Relaxed structures from a DFT study of interstitial H in amorphous Ga2O3

They can include metastable forms and reference structures, such as a clean host or a free molecule. Learned potentials proposed many of the starting structures, and made any amorphous part.

A periodic cell (Ga72HO108, charge -1), relaxed in HSE06:
181
Lattice="12.9476 0 0 0 12.9476 0 0 0 12.9476" pbc="T T T"
Ga 2.15 1.103 0.103
Ga 2.051 8.812 0.179
O 10.489 0.426 0.341
O 12.113 6.034 0.267
O 2.664 7.078 0.259
Ga 12.334 10.253 0.439
O 6.045 11.633 0.39
Ga 9.142 4.815 0.494
Ga 6.437 5.916 0.527
O 4.286 9.694 0.48
O 0.395 0.966 0.704
Ga 6.229 9.76 0.845
Ga 7.004 2.522 0.913
O 0.141 3.647 0.984
O 10.364 3.573 1.037
O 8.179 9.635 0.964
O 3.704 3.871 1.119
O 7.424 4.422 1.074
Ga 3.271 11.122 1.106
Ga 10.015 1.822 1.445
Ga 3.57 5.73 1.432
O 5.577 1.426 1.48
O 9.408 6.38 1.456
Ga 11.198 6.89 1.61
O 6.747 7.412 1.573
O 10.491 8.615 1.674
O 1.94 9.935 1.67
O 2.676 1.516 1.838
Ga 8.546 8.005 1.912
Ga 5.641 12.599 1.929
O 8.315 1.881 2.227
O 12.06 10.795 2.219
Ga 0.139 1.935 2.261
Ga 4.208 2.519 2.287
Ga 0.414 4.815 2.36
O 3.934 12.099 2.541
O 2.109 5.57 2.599
O 4.96 5.989 2.749
O 6.013 9.7 2.691
O 11.294 1.562 2.773
O 12.228 6.197 2.984
Ga 5.43 7.902 3.002
O 3.573 8.041 3.005
Ga 10.682 9.815 3.084
O 5.726 3.325 3.223
O 6.959 12.24 3.162
O 0.839 0.471 3.325
Ga 2.715 0.419 3.518
O 0.337 3.341 3.53
Ga 2.397 9.4 3.542
Ga 0.038 11.791 3.54
Ga 7.806 0.857 3.632
O 8.285 8.5 3.711
O 9.303 10.902 3.719
Ga 6.071 4.981 3.831
Ga 7.421 10.367 3.802
O 3.847 1.857 4.011
Ga 2.649 6.683 3.967
O 1.591 10.946 4.089
O 1.349 7.975 4.188
O 11.404 8.6 4.237
O 7.717 5.659 4.285
O 10.056 3.698 4.421
Ga 10.681 2.005 4.452
Ga 12.72 7.16 4.558
O 9.377 0.703 4.655
O 5.789 7.642 4.819
O 11.717 11.947 4.854
O 6.92 1.683 5.027
Ga 5.268 2.575 5.016
Ga 7.686 7.388 5.095
O 3.573 9.703 5.217
Ga 0.095 3.522 5.323
Ga 9.087 4.862 5.314
Ga 9.827 11.785 5.335
O 0.566 5.466 5.359
O 2.606 12.932 5.431
O 3.17 5.9 5.491
O 6.604 10.172 5.466
O 5.549 4.456 5.571
O 11.986 1.737 5.808
O 9.579 6.759 5.758
Ga 10.604 8.361 5.889
Ga 2.464 11.046 5.864
Ga 5.1 9.007 6.059
O 1.695 3.121 6.202
O 8.033 12.287 6.163
O 9.933 9.984 6.286
Ga 8.165 1.144 6.372
O 12.175 7.495 6.352
Ga 2.591 1.493 6.537
Ga 12.275 12.725 6.524
O 4.389 2.009 6.611
O 11.842 4.13 6.642
Ga 1.981 4.971 6.648
Ga 4.673 5.704 6.576
O 0.823 10.355 6.671
O 7.478 7.527 6.943
O 9.518 2.185 7.047
H 0.969 9.456 6.984
Ga 6.74 11.301 7.021
O 8.463 4.745 7.065
O 10.504 12.359 7.131
Ga 12.225 5.866 7.21
O 4.69 7.408 7.292
Ga 11.24 2.636 7.472
O 7.159 1.966 7.73
O 3.525 4.772 7.743
O 5.468 9.973 7.699
O 2.913 11.268 7.718
Ga 9.05 6.455 7.762
Ga 5.459 1.45 7.979
Ga 9.895 10.822 7.96
Ga 1.142 11.943 8.035
O 5.594 12.559 7.957
O 0.896 5.64 8.077
O 1.888 0.898 8.154
Ga 7.628 8.885 8.173
Ga 8.481 3.276 8.257
O 10.834 6.036 8.349
O 8.053 10.66 8.302
O 9.448 8.306 8.359
Ga 4.415 11.348 8.797
O 12.135 1.791 8.867
O 10.197 3.514 9.131
Ga 5.114 7.243 9.066
Ga 3.63 3.879 9.315
O 5.562 5.484 9.302
O 4.522 2.25 9.388
O 10.902 10.268 9.43
Ga 0.965 1.738 9.518
O 1.75 3.429 9.53
O 6.673 8.113 9.523
O 8.662 6 9.573
O 0.653 11.347 9.719
Ga 0.849 5.028 9.834
O 7.466 3.472 9.852
Ga 10.332 8.552 9.944
Ga 10.707 1.998 10.144
Ga 10.488 5.32 10.077
O 3.356 12.409 10.111
Ga 7.124 5.216 10.199
O 8.979 1.266 10.31
O 4.096 7.771 10.541
O 5.303 10.757 10.461
O 11.397 7.32 10.647
Ga 4.204 0.944 10.727
O 12.252 4.789 10.737
Ga 11.933 11.258 10.651
O 11.129 12.907 10.838
O 6.05 0.578 10.874
O 1.389 6.461 10.922
Ga 7.278 2.07 11.028
O 3.521 4.676 10.984
O 1.031 0.829 11.128
Ga 7.366 7.924 11.196
O 8.958 8.77 11.199
Ga 1.873 11.659 11.181
Ga 3.225 6.454 11.528
Ga 4.427 9.434 11.49
Ga 6.434 11.833 11.504
O 2.536 9.82 11.577
O 11.61 2.389 11.698
O 8.294 11.647 11.694
O 9.967 4.803 11.814
O 7.267 6.196 11.818
Ga 12.761 7.048 11.812
Ga 9.339 0.264 11.851
O 3.43 1.996 11.997
O 6.213 8.954 12.122
Ga 12.264 0.687 12.216
O 6.061 3.128 12.183
O 10.898 10.368 12.222
O 0.163 11.482 12.216
Ga 4.325 3.657 12.34
Ga 9.124 10.137 12.433
O 8.095 1.61 12.637
Ga 11.719 4.068 12.583
O 2.778 12.311 12.768
O 4.745 5.787 12.869
O 0.194 8.609 12.885
